Relaxed structures from a DFT study of these cases:
- an N dangling bond (backed by two Si) with added H near the interface of SiO2 on Si3N4 (model 2)
- an N dangling bond (backed by two Si) near the interface of SiO2 on Si3N4 (model 2)

They can include metastable forms and reference structures, such as a clean host or a free molecule. Learned potentials proposed many of the starting structures, and made any amorphous part.

A periodic cell (H16N81O72Si94, net moment 1 μB), relaxed in r2SCAN:
263
Lattice="11.3 0 0 0 11.3 0 -0.2279 0.9257 25.4412" pbc="T T T"
Si 1.513 0.652 0.14
O 9.857 2.14 0.092
O 3.106 3.381 0.113
O 10.483 9.247 0.114
H 6.294 5.063 0.39
H 7.231 8.9 0.482
H 2.413 9.146 0.676
N 7.217 5.203 0.786
O 10.684 6.549 0.815
Si 8.709 1.291 0.899
N 2.098 5.819 0.864
O 2.907 0.929 0.97
N 0.323 0.146 1.237
H 2.591 6.649 1.179
N 6.888 8.242 1.166
N 7.338 2.351 1.345
Si 0.219 9.693 1.294
Si 3.095 2.473 1.466
N 9.579 4.241 1.543
N 1.819 9.08 1.496
Si 7.358 6.644 1.694
Si 7.88 3.953 1.798
H 5.665 0.437 1.908
N 1.573 3.003 2.208
Si 1.735 4.819 2.216
Si 10.204 5.744 2.164
Si 6.006 1.786 2.398
N 9.215 0.844 2.506
N 4.49 2.735 2.477
Si 5.867 8.318 2.546
N 5.957 6.601 2.717
Si 10.802 0.189 2.768
N 8.766 6.529 2.76
N 10.794 9.764 2.832
N 4.3 8.857 2.907
N 0.368 5.552 3.042
Si 2.669 9.295 3.001
H 2.732 0.363 3.234
H 10.111 9.133 3.22
N 7.536 4.24 3.5
N 2.753 4.892 3.588
N 2.835 10.845 3.808
Si 1.115 2.445 3.883
Si 3.809 3.547 3.928
Si 8.455 1.23 4.009
N 6.79 1.742 3.972
N 0.28 0.937 4.107
N 6.457 8.922 4.093
Si 8.179 5.671 4.171
N 1.947 8.285 4.196
H 0.989 8.599 4.347
Si 1.214 5.075 4.493
N 2.678 2.413 4.583
Si 4.789 8.774 4.598
Si 6.72 3.343 4.728
N 0.349 3.627 4.901
N 9.186 2.437 5.063
N 5.062 3.763 5.072
N 9.574 5.461 5.211
N 7.017 6.425 5.199
N 4.234 7.207 5.213
N 8.84 11.258 5.192
Si 7.312 8.128 5.334
Si 3.352 11.139 5.447
Si 2.578 7.416 5.512
N 8.995 8.236 5.529
Si 10.08 3.835 5.618
Si 0.421 0.267 5.776
N 1.739 5.914 5.818
N 4.255 9.78 5.85
N 11.198 9.902 5.93
Si 9.454 9.84 5.963
Si 5.534 6.692 6.137
N 4.281 1.108 6.206
Si 2.847 2.032 6.231
N 1.976 0.502 6.333
Si 9.209 1.259 6.3
N 7.361 3.798 6.285
Si 9.564 6.782 6.39
N 6.249 8.22 6.708
Si 4.865 3.858 6.825
N 10.769 1.153 6.925
N 2.06 8.032 7.074
N 3.19 3.476 7.157
N 11.004 7.221 7.18
Si 0.519 8.815 7.153
Si 5.324 9.572 7.224
N 5.466 5.459 7.311
Si 1.254 6.461 7.34
N 10.178 3.808 7.427
Si 7.206 5.168 7.388
N 8.795 10.025 7.538
N 6.137 11.055 7.496
Si 5.032 1.063 7.724
N 8.205 1.432 7.656
N 8.577 6.174 7.663
N 5.629 2.647 7.837
Si 7.301 2.843 7.751
Si 10.843 2.367 8.137
Si 7.693 11.156 8.14
H 9.072 9.326 8.216
N 1.136 2.642 8.637
Si 2.369 3.795 8.612
Si 9.283 4.833 8.581
N 0.13 9.539 8.621
H 11.136 10.506 8.577
N 1.817 5.477 8.675
N 4.619 9.359 8.734
N 7.716 4.133 8.772
H 4.141 8.47 8.934
N 4.268 0.796 9.293
H 7.694 10.993 9.563
N 10.368 1.901 9.832
N 10.104 5.25 10.022
Si 4.498 10.517 9.961
N 3.225 3.427 10.141
Si 2.203 6.402 10.068
N 3.693 7.269 10.062
Si 0.728 2.16 10.246
Si 0.023 8.833 10.163
H 4.574 6.831 10.298
N 1.356 7.834 10.418
Si 3.577 1.771 10.525
N 9.753 8.119 10.596
H 7.068 8.421 10.596
N 1.953 1.148 10.807
N 3.078 10.069 10.935
Si 9.64 6.513 11.068
Si 2.893 8.4 11.114
N 7.846 1.573 11.235
N 0.225 10.178 11.171
N 5.755 10.709 11.164
N 0.718 3.52 11.258
Si 9.504 1.992 11.376
H 7.237 2.372 11.374
Si 8.271 8.668 11.387
N 8.605 10.34 11.45
Si 2.299 3.977 11.525
Si 10.713 4.512 11.519
N 2.251 5.623 11.599
O 8.061 6.311 11.615
Si 1.715 10.959 11.557
Si 7.286 11.355 11.744
Si 10.144 10.64 12.033
N 4.42 1.614 12.116
N 9.523 3.508 12.187
N 10.44 0.991 12.429
O 4.644 5.367 12.419
N 10.726 6.045 12.352
Si 5.105 11.37 12.604
N 3.246 7.874 12.701
Si 3.267 6.192 12.845
O 2.681 3.39 12.973
O 7.043 3.933 12.951
N 8.174 8.257 13.107
Si 7.81 6.583 13.265
N 1.559 11.221 13.303
Si 5.738 4.76 13.439
H 3.592 8.521 13.392
N 6.639 11.402 13.394
Si 3.93 2.545 13.511
Si 8.58 3.897 13.543
O 4.068 10.518 13.487
N 10.303 10.156 13.678
Si -0.05 11.589 13.826
O 6.374 6.19 13.947
N 8.874 5.497 14.127
Si 10.409 6.282 14.068
O 4.95 3.586 14.255
Si 9.182 9.055 14.283
Si 2.898 11.284 14.323
O 2.896 5.771 14.367
O 3.461 1.485 14.63
O 8.769 2.798 14.731
O 10.091 7.756 14.738
O 0.321 5.691 14.955
Si 6.927 11.004 15.047
O 0.082 0.917 15.283
O 8.17 9.929 15.258
Si 1.82 5.556 15.554
O 5.607 10.319 15.716
O 2.877 10.542 15.752
O 7.139 1.097 15.891
Si 8.279 2.212 16.172
O 1.888 4.054 16.161
Si 4.249 10.141 16.56
O 2.173 6.652 16.693
Si 10.971 0.883 16.854
O 9.425 1.34 16.937
O 4.044 8.588 16.925
O 7.822 3.513 17.058
O 3.034 2.014 17.333
Si 1.793 3.034 17.409
O 9.007 5.968 17.408
O 0.469 2.116 17.502
O 10.666 8.093 17.537
O 0.057 10.718 17.483
Si 2.954 7.665 17.686
Si 7.895 4.882 17.947
O 4.328 11.06 17.885
O 6.402 5.554 18.065
Si 0.245 9.275 18.247
Si 10.102 6.772 18.31
O 1.796 8.683 18.321
Si 3.756 1.137 18.472
O 0.091 5.872 18.746
O 3.938 6.771 18.664
O 1.813 3.877 18.782
O 4.953 2.059 19.049
Si 5.257 5.944 19.177
O 8.477 4.556 19.42
O 2.708 0.821 19.686
Si 0.842 4.781 19.697
O 9.399 7.3 19.682
O 10.86 9.474 19.731
O 4.694 4.569 19.83
O 8.776 2.108 20.102
Si 4.95 3.064 20.319
O 10.931 3.86 20.312
Si 9.326 3.635 20.433
O 6.019 6.744 20.377
Si 9.877 8.518 20.634
O 1.883 5.448 20.747
O 6.434 11.751 20.776
Si 7.481 1.681 20.986
O 6.428 2.943 20.991
Si 2.933 1.152 21.261
O 3.734 2.59 21.318
O 8.535 9.19 21.263
O 8.909 4.001 21.945
O 10.783 7.955 21.855
O 3.97 11.346 21.866
Si 5.914 6.503 21.987
O 1.516 1.115 22.053
Si 2.662 6.038 22.062
Si 5.561 11.319 22.115
O 4.288 6.253 22.201
O 2.111 7.554 22.166
O 8.164 1.313 22.419
O 6.094 9.848 22.392
Si 7.518 9.105 22.542
O 1.114 9.93 22.547
O 6.633 5.192 22.567
O 6.882 7.615 22.722
Si 0.821 8.357 22.67
Si 0.785 11.399 23.114
Si 7.917 4.428 23.156
O 2.139 5.047 23.231
O 5.875 0.931 23.445
O 10.472 11.531 23.372
Si 7.338 1.572 23.793
O 8.359 9.815 23.769
O 7.24 3.168 23.932
O 8.871 5.194 24.213
O 0.601 7.998 24.216
Si 9.347 10.954 24.45
O 1.033 2.828 24.552
Si 1.558 4.375 24.574
O 1.503 11.611 24.564
N 0.148 5.267 25.054
N 8.241 12.203 25.116
Si 9.859 4.672 25.416
Si 0.436 6.945 25.402

A periodic cell (H16N81O72Si94, charge +1, net moment 2 μB), relaxed in r2SCAN:
263
Lattice="11.3 0 0 0 11.3 0 -0.2279 0.9257 25.4412" pbc="T T T"
Si 1.51 0.65 0.131
O 9.863 2.141 0.1
O 3.102 3.382 0.11
O 10.466 9.245 0.109
H 6.325 5.08 0.316
H 7.251 8.931 0.482
H 2.402 9.143 0.667
N 7.203 5.225 0.798
O 10.685 6.556 0.815
Si 8.706 1.288 0.882
N 2.092 5.815 0.86
O 2.9 0.924 0.979
H 2.62 6.631 1.15
N 0.322 0.141 1.234
N 6.903 8.281 1.172
N 7.337 2.358 1.34
Si 0.204 9.689 1.277
Si 3.088 2.474 1.455
N 9.572 4.245 1.541
N 1.808 9.069 1.486
Si 7.349 6.67 1.69
Si 7.874 3.959 1.789
H 5.667 0.436 1.898
N 1.571 3.002 2.21
Si 1.727 4.82 2.209
Si 10.198 5.748 2.155
Si 6.007 1.789 2.381
N 9.209 0.842 2.502
N 4.484 2.726 2.476
Si 5.879 8.365 2.542
N 5.916 6.64 2.691
Si 10.796 0.182 2.755
N 8.754 6.533 2.756
N 10.795 9.757 2.829
N 4.288 8.896 2.926
N 0.36 5.552 3.043
Si 2.634 9.272 2.989
H 2.957 0.338 3.162
H 10.093 9.133 3.196
N 7.522 4.245 3.493
N 2.748 4.888 3.585
N 2.854 10.853 3.791
Si 1.12 2.44 3.873
Si 3.804 3.543 3.921
Si 8.447 1.218 4
N 6.786 1.736 3.964
N 0.284 0.925 4.103
N 6.451 8.943 4.098
Si 8.178 5.669 4.163
N 1.931 8.299 4.207
H 0.954 8.564 4.327
Si 1.21 5.073 4.489
N 2.679 2.404 4.582
Si 4.792 8.774 4.623
Si 6.706 3.334 4.708
N 0.351 3.618 4.899
N 9.176 2.442 5.072
N 5.056 3.76 5.07
N 9.567 5.454 5.212
N 7.009 6.429 5.179
N 4.225 7.205 5.204
N 8.836 11.259 5.191
Si 7.312 8.129 5.328
Si 2.567 7.415 5.519
N 8.993 8.233 5.522
Si 3.359 11.14 5.475
Si 10.093 3.839 5.626
Si 0.409 0.259 5.78
N 1.731 5.915 5.815
N 4.247 9.777 5.867
N 11.194 9.897 5.93
Si 9.452 9.835 5.962
Si 5.534 6.684 6.119
N 4.273 1.113 6.217
Si 2.834 2.035 6.235
N 1.971 0.489 6.324
Si 9.201 1.248 6.311
N 7.368 3.772 6.272
Si 9.565 6.783 6.389
N 6.237 8.214 6.692
Si 4.846 3.854 6.82
N 10.767 1.157 6.92
N 2.057 8.03 7.076
N 3.181 3.477 7.157
N 11.002 7.218 7.179
Si 0.515 8.811 7.16
Si 5.328 9.567 7.241
N 5.478 5.444 7.288
Si 1.252 6.456 7.345
N 10.174 3.806 7.428
Si 7.212 5.167 7.397
N 8.792 10.021 7.534
N 6.14 11.056 7.482
Si 5.034 1.057 7.734
N 8.204 1.423 7.667
N 8.575 6.172 7.657
N 5.633 2.65 7.822
Si 7.308 2.832 7.769
Si 10.843 2.365 8.147
H 9.123 9.36 8.228
Si 7.69 11.143 8.15
N 1.14 2.631 8.63
Si 2.365 3.793 8.623
Si 9.29 4.838 8.59
N 0.116 9.534 8.622
H 11.168 10.514 8.594
N 1.817 5.475 8.675
N 7.717 4.133 8.766
N 4.643 9.354 8.752
H 4.177 8.457 8.968
N 4.281 0.798 9.296
H 7.687 10.972 9.57
N 10.368 1.902 9.828
N 10.103 5.253 10.024
Si 4.51 10.516 9.979
N 3.228 3.427 10.139
Si 2.207 6.402 10.073
N 3.701 7.266 10.06
Si 0.023 8.83 10.172
Si 0.729 2.154 10.251
H 4.571 6.821 10.324
N 1.362 7.835 10.41
Si 3.583 1.772 10.536
N 9.756 8.119 10.596
H 7.073 8.426 10.594
N 1.959 1.144 10.803
N 3.083 10.068 10.931
Si 9.641 6.515 11.077
Si 2.898 8.4 11.116
N 7.847 1.575 11.232
N 0.722 3.525 11.245
N 0.232 10.178 11.17
N 5.763 10.713 11.173
Si 9.505 1.992 11.384
H 7.243 2.372 11.411
Si 8.273 8.671 11.392
N 8.611 10.344 11.446
Si 2.302 3.979 11.529
Si 10.716 4.513 11.527
N 2.255 5.625 11.599
O 8.063 6.315 11.615
Si 1.721 10.958 11.565
Si 7.294 11.357 11.76
Si 10.15 10.643 12.035
N 4.425 1.618 12.117
N 9.526 3.51 12.189
N 10.454 0.994 12.422
O 4.645 5.365 12.417
N 10.73 6.046 12.354
Si 5.112 11.374 12.615
N 3.252 7.874 12.699
O 7.046 3.936 12.949
Si 3.272 6.192 12.852
O 2.679 3.384 12.972
N 8.177 8.261 13.108
Si 7.811 6.587 13.27
N 1.564 11.222 13.305
Si 5.741 4.761 13.439
H 3.593 8.521 13.393
N 6.646 11.407 13.402
Si 3.932 2.547 13.517
O 4.069 10.518 13.484
Si 8.581 3.899 13.55
N 10.303 10.163 13.678
Si -0.045 11.591 13.832
O 6.374 6.194 13.945
N 8.877 5.502 14.126
Si 10.413 6.285 14.075
O 4.951 3.589 14.255
Si 9.185 9.059 14.289
Si 2.903 11.282 14.33
O 2.897 5.768 14.368
O 3.467 1.484 14.631
O 8.77 2.798 14.731
O 10.096 7.761 14.737
O 0.325 5.691 14.954
Si 6.93 11.006 15.06
O 0.087 0.92 15.285
O 8.174 9.931 15.262
Si 1.823 5.555 15.56
O 5.607 10.321 15.717
O 2.881 10.539 15.755
O 7.141 1.101 15.897
Si 8.282 2.215 16.178
O 1.891 4.053 16.16
Si 4.252 10.14 16.568
O 2.176 6.654 16.694
Si 10.974 0.884 16.859
O 9.428 1.341 16.937
O 4.047 8.587 16.929
O 7.825 3.517 17.059
O 3.039 2.017 17.332
Si 1.797 3.034 17.411
O 9.006 5.969 17.407
O 0.473 2.117 17.505
O 10.665 8.095 17.537
O 0.059 10.718 17.483
Si 2.955 7.666 17.691
Si 7.894 4.885 17.949
O 4.33 11.061 17.89
O 6.401 5.555 18.064
Si 0.246 9.276 18.248
Si 10.102 6.773 18.308
O 1.796 8.683 18.323
Si 3.758 1.141 18.473
O 0.09 5.872 18.743
O 3.936 6.771 18.669
O 1.815 3.879 18.782
O 4.954 2.061 19.055
Si 5.257 5.946 19.177
O 8.473 4.559 19.423
O 2.705 0.827 19.685
Si 0.84 4.782 19.693
O 9.397 7.299 19.682
O 10.861 9.474 19.732
O 4.697 4.572 19.837
O 8.776 2.109 20.105
Si 4.95 3.067 20.323
O 10.93 3.863 20.314
Si 9.325 3.638 20.432
O 6.02 6.746 20.378
Si 9.872 8.52 20.63
O 1.88 5.448 20.746
O 6.434 11.748 20.777
Si 7.479 1.678 20.983
O 6.428 2.941 21.001
Si 2.932 1.158 21.258
O 3.734 2.594 21.324
O 8.53 9.192 21.26
O 8.91 4.004 21.948
O 10.773 7.959 21.86
O 3.964 11.347 21.866
Si 5.91 6.504 21.983
O 1.516 1.123 22.058
Si 2.661 6.043 22.053
Si 5.554 11.317 22.109
O 4.284 6.258 22.203
O 2.107 7.557 22.163
O 8.162 1.31 22.42
O 6.084 9.845 22.391
Si 7.51 9.103 22.532
O 1.111 9.932 22.544
O 6.623 5.192 22.576
O 6.88 7.613 22.726
Si 0.817 8.36 22.661
Si 7.909 4.425 23.149
Si 0.783 11.401 23.105
O 2.135 5.057 23.231
O 5.869 0.926 23.445
O 10.471 11.536 23.374
Si 7.327 1.571 23.785
O 8.348 9.816 23.766
O 7.239 3.167 23.939
O 8.852 5.194 24.223
O 0.602 8.005 24.214
Si 9.337 10.955 24.434
O 1.032 2.83 24.556
Si 1.555 4.379 24.564
O 1.497 11.605 24.565
N 0.143 5.268 25.058
N 8.234 12.203 25.115
Si 9.854 4.673 25.409
Si 0.433 6.949 25.391

A periodic cell (H16N81O72Si94, net moment 1 μB), relaxed in r2SCAN:
263
Lattice="11.3 0 0 0 11.3 0 -0.2279 0.9257 25.4412" pbc="T T T"
Si 0.587 6.067 0.001
Si 1.509 0.728 0.145
O 9.858 2.138 0.1
O 10.52 9.275 0.106
O 3.086 3.495 0.183
H 6.226 4.952 0.234
H 7.127 9.023 0.474
N 7.148 5.136 0.618
H 2.457 9.259 0.64
O 10.558 6.562 0.797
Si 8.714 1.27 0.9
O 2.843 1.057 1.03
N 1.974 5.959 0.969
N 6.748 8.281 1.042
H 2.548 6.776 1.135
N 0.318 0.198 1.229
N 7.319 2.294 1.317
Si 0.254 9.743 1.278
Si 7.259 6.663 1.397
Si 3.098 2.59 1.534
N 9.505 4.229 1.528
N 1.866 9.158 1.457
Si 7.801 3.923 1.715
H 5.7 0.351 1.911
Si 10.046 5.761 2.141
Si 6.01 1.711 2.397
N 1.619 3.21 2.363
Si 1.721 5.031 2.387
N 9.212 0.811 2.511
N 4.524 2.658 2.514
Si 5.884 8.265 2.547
N 8.575 6.52 2.626
N 6.048 6.571 2.642
Si 10.821 0.215 2.771
N 10.847 9.786 2.827
N 4.317 8.8 2.924
Si 2.703 9.296 2.974
N 0.226 5.639 3.077
H 10.138 9.164 3.184
H 2.441 0.329 3.36
N 7.345 4.218 3.395
N 3.076 4.911 3.376
Si 7.25 5.894 3.648
N 2.878 10.837 3.799
Si 3.898 3.519 3.945
Si 8.432 1.135 4.017
N 6.792 1.675 3.967
Si 1.083 2.549 3.969
N 0.32 0.958 4.1
N 1.94 8.224 4.088
N 6.468 8.858 4.119
H 0.969 8.511 4.202
N 2.653 2.526 4.642
Si 4.793 8.715 4.608
Si 6.783 3.283 4.726
Si 0.253 5.266 4.742
N 0.132 3.574 4.916
N 9.098 2.342 5.079
N 5.126 3.718 5.115
N 4.197 7.133 5.2
N 8.833 11.174 5.202
N 6.982 6.363 5.268
N 9.957 5.488 5.391
Si 2.503 7.318 5.405
Si 7.315 8.074 5.377
Si 3.366 11.112 5.442
N 8.994 8.195 5.572
Si 9.881 3.758 5.737
N 1.533 5.892 5.689
Si 0.426 0.253 5.76
N 4.26 9.745 5.84
N 11.22 9.878 5.925
Si 9.476 9.787 5.989
N 4.288 1.085 6.198
Si 2.858 2.019 6.244
Si 5.481 6.672 6.184
N 1.986 0.491 6.309
Si 9.189 1.171 6.317
N 7.508 3.795 6.264
Si 9.607 6.79 6.461
N 6.221 8.183 6.734
Si 4.863 3.831 6.849
N 10.765 1.114 6.92
N 2.087 7.976 6.99
N 3.208 3.446 7.187
Si 0.576 8.819 7.161
Si 5.315 9.556 7.223
N 5.472 5.415 7.33
Si 1.238 6.444 7.298
N 11.011 7.278 7.3
Si 7.224 5.163 7.356
N 10.107 3.709 7.514
N 6.154 11.026 7.476
N 8.83 10 7.573
Si 5.062 1.044 7.705
N 8.214 1.387 7.69
N 8.59 6.144 7.676
N 5.681 2.622 7.79
Si 7.349 2.828 7.755
Si 10.83 2.299 8.168
Si 7.696 11.11 8.161
H 9.164 9.351 8.275
N 1.131 2.614 8.64
Si 2.359 3.777 8.616
Si 9.262 4.8 8.625
N 1.826 5.465 8.641
N 0.242 9.585 8.626
H 0.012 10.569 8.594
N 4.611 9.363 8.734
N 7.686 4.13 8.782
H 4.144 8.469 8.941
N 4.303 0.799 9.287
H 7.661 10.925 9.58
N 10.393 1.837 9.863
N 10.112 5.232 10.037
Si 2.217 6.391 10.041
N 3.711 7.255 10.043
Si 4.516 10.517 9.965
N 3.229 3.418 10.139
Si 0.06 8.841 10.148
Si 0.747 2.138 10.259
H 4.59 6.813 10.276
N 1.378 7.823 10.405
Si 3.601 1.766 10.523
N 9.787 8.119 10.58
H 7.098 8.424 10.59
N 1.982 1.135 10.815
N 3.1 10.059 10.938
Si 9.675 6.514 11.067
Si 2.913 8.387 11.1
N 7.868 1.559 11.239
N 0.253 10.166 11.187
N 5.774 10.701 11.17
N 0.729 3.505 11.262
Si 9.527 1.966 11.398
H 7.259 2.358 11.38
Si 8.302 8.661 11.382
Si 2.31 3.967 11.523
Si 10.725 4.499 11.53
N 8.634 10.332 11.459
N 2.264 5.615 11.578
O 8.09 6.32 11.607
Si 1.742 10.947 11.57
Si 7.309 11.342 11.75
N 4.444 1.612 12.115
Si 10.172 10.626 12.05
N 9.54 3.491 12.196
O 4.654 5.358 12.409
N 10.746 6.037 12.359
N 10.459 0.976 12.457
Si 5.127 11.367 12.608
N 3.263 7.863 12.687
Si 3.276 6.182 12.831
O 7.057 3.932 12.94
O 2.698 3.386 12.971
N 8.203 8.252 13.105
Si 7.831 6.58 13.258
N 1.583 11.214 13.314
Si 5.753 4.759 13.428
H 3.612 8.51 13.376
N 6.661 11.395 13.399
Si 3.95 2.544 13.509
Si 8.59 3.889 13.543
O 4.09 10.515 13.491
N 10.335 10.139 13.695
Si -0.025 11.577 13.844
O 6.389 6.193 13.93
N 8.886 5.49 14.123
Si 10.422 6.273 14.074
O 4.968 3.589 14.252
Si 9.204 9.045 14.291
Si 2.924 11.283 14.33
O 2.9 5.765 14.354
O 3.487 1.485 14.631
O 8.776 2.793 14.732
O 10.103 7.742 14.752
O 0.331 5.678 14.963
Si 6.949 10.998 15.052
O 0.109 0.918 15.294
O 8.189 9.921 15.262
Si 1.835 5.556 15.552
O 5.629 10.314 15.72
O 2.901 10.544 15.761
O 7.159 1.089 15.899
Si 8.294 2.211 16.176
O 1.911 4.061 16.173
Si 4.273 10.142 16.567
O 2.191 6.663 16.681
Si 10.992 0.891 16.863
O 9.445 1.346 16.941
O 4.067 8.59 16.935
O 7.837 3.516 17.056
O 3.05 2.019 17.336
Si 1.813 3.043 17.421
O 9.028 5.972 17.412
O 0.487 2.127 17.513
O 10.685 8.096 17.541
O 0.079 10.725 17.488
Si 2.97 7.667 17.684
Si 7.913 4.885 17.945
O 4.354 11.066 17.888
O 6.421 5.559 18.067
Si 0.264 9.28 18.249
Si 10.124 6.775 18.316
O 1.814 8.685 18.322
Si 3.778 1.143 18.472
O 3.948 6.765 18.661
O 1.838 3.886 18.795
O 0.114 5.877 18.755
O 4.973 2.07 19.045
Si 5.272 5.949 19.177
O 8.497 4.553 19.415
O 2.73 0.826 19.685
Si 0.862 4.787 19.71
O 9.422 7.304 19.689
O 10.877 9.484 19.73
O 4.715 4.576 19.837
O 8.793 2.101 20.096
Si 4.971 3.07 20.319
O 10.949 3.858 20.311
Si 9.344 3.629 20.425
O 6.028 6.759 20.374
Si 9.89 8.533 20.633
O 1.891 5.455 20.774
O 6.443 11.753 20.774
Si 7.496 1.677 20.982
O 6.45 2.945 20.988
O 8.541 9.202 21.248
Si 2.953 1.159 21.259
O 3.758 2.594 21.319
O 8.917 3.994 21.933
O 10.791 7.991 21.865
O 3.982 11.347 21.869
O 1.532 1.131 22.045
Si 5.926 6.515 21.984
Si 2.668 6.069 22.082
Si 5.573 11.323 22.116
O 4.298 6.28 22.206
O 2.113 7.584 22.182
O 8.176 1.305 22.416
O 6.113 9.856 22.401
Si 7.538 9.112 22.537
O 6.642 5.197 22.554
O 1.139 9.952 22.594
O 6.903 7.621 22.72
Si 0.822 8.381 22.696
Si 7.926 4.428 23.14
Si 0.805 11.434 23.123
O 2.149 5.112 23.277
O 5.884 0.938 23.444
O 10.491 11.559 23.37
Si 7.349 1.574 23.789
O 8.396 9.809 23.759
O 7.251 3.17 23.919
O 8.894 5.189 24.184
O 0.57 8.011 24.232
Si 9.368 10.962 24.44
O 1.039 2.909 24.57
Si 1.555 4.458 24.624
O 1.525 11.693 24.567
N 0.125 5.308 25.095
N 8.253 12.195 25.108
Si 9.845 4.674 25.418
